Relaxed structures: BiTeBr on MgAl2S4

In the stack, the two sheets are strained by up to about 3% to share a cell.

The stack (Al8Bi3Br3Mg4S16Te3), relaxed in r2SCAN+rVV10:
37
Lattice="7.3846 0 0 -3.6923 6.3953 0 0 0 29.956" pbc="T T F"
S 0 0 7.005
S 3.692 0 7.005
S -1.846 3.198 7.005
S 1.846 3.198 7.005
Al 0 2.132 7.958
Al 3.692 2.132 7.958
Al -1.846 5.329 7.958
Al 1.846 5.329 7.958
S 0 2.132 10.113
S 3.692 2.132 10.114
S -1.846 5.329 10.113
S 1.846 5.329 10.113
Mg 0 0 11.503
Mg 3.692 0 11.504
Mg -1.846 3.198 11.504
Mg 1.846 3.198 11.504
S 1.846 1.066 12.877
S 5.538 1.065 12.877
S -0.001 4.264 12.876
S 3.693 4.264 12.876
Al 1.845 1.065 15.033
Al 5.539 1.064 15.034
Al -0.001 4.265 15.032
Al 3.694 4.265 15.032
S 0.001 0 15.99
S 3.687 0 15.982
S 1.849 3.204 15.97
S 5.54 3.191 15.976
Br 5.239 0.171 19.369
Br 1.537 2.292 19.38
Br -2.154 4.442 19.373
Bi 0.311 0.17 21.199
Bi 4.002 2.301 21.206
Bi 0.31 4.434 21.207
Te 2.773 0.17 22.961
Te -0.921 2.303 22.961
Te 2.771 4.432 22.961
